Relaxed structures: Zr2Co6B

In Zr2Co6B, every Co atom was replaced by Mn or Fe. Each began in the structure of Zr2Co6B, and the atoms and the lattice relaxed within its symmetry.

Zr2Co6B (Fm-3m), spin-polarized, relaxed in N12 (VASP):
{"group": "Fm-3m", "cell": {"a": 7.49}, "sites": [["B", "4a", 0, 0, 0], ["Co", "24e", 0, 0, 0.2619], ["Zr", "8c", 0.25, 0.25, 0.25]]}

Zr2Mn6B (Fm-3m), spin-polarized, relaxed in N12 (VASP):
{"group": "Fm-3m", "cell": {"a": 7.723}, "sites": [["B", "4a", 0, 0, 0], ["Mn", "24e", 0, 0, 0.263], ["Zr", "8c", 0.25, 0.25, 0.25]]}
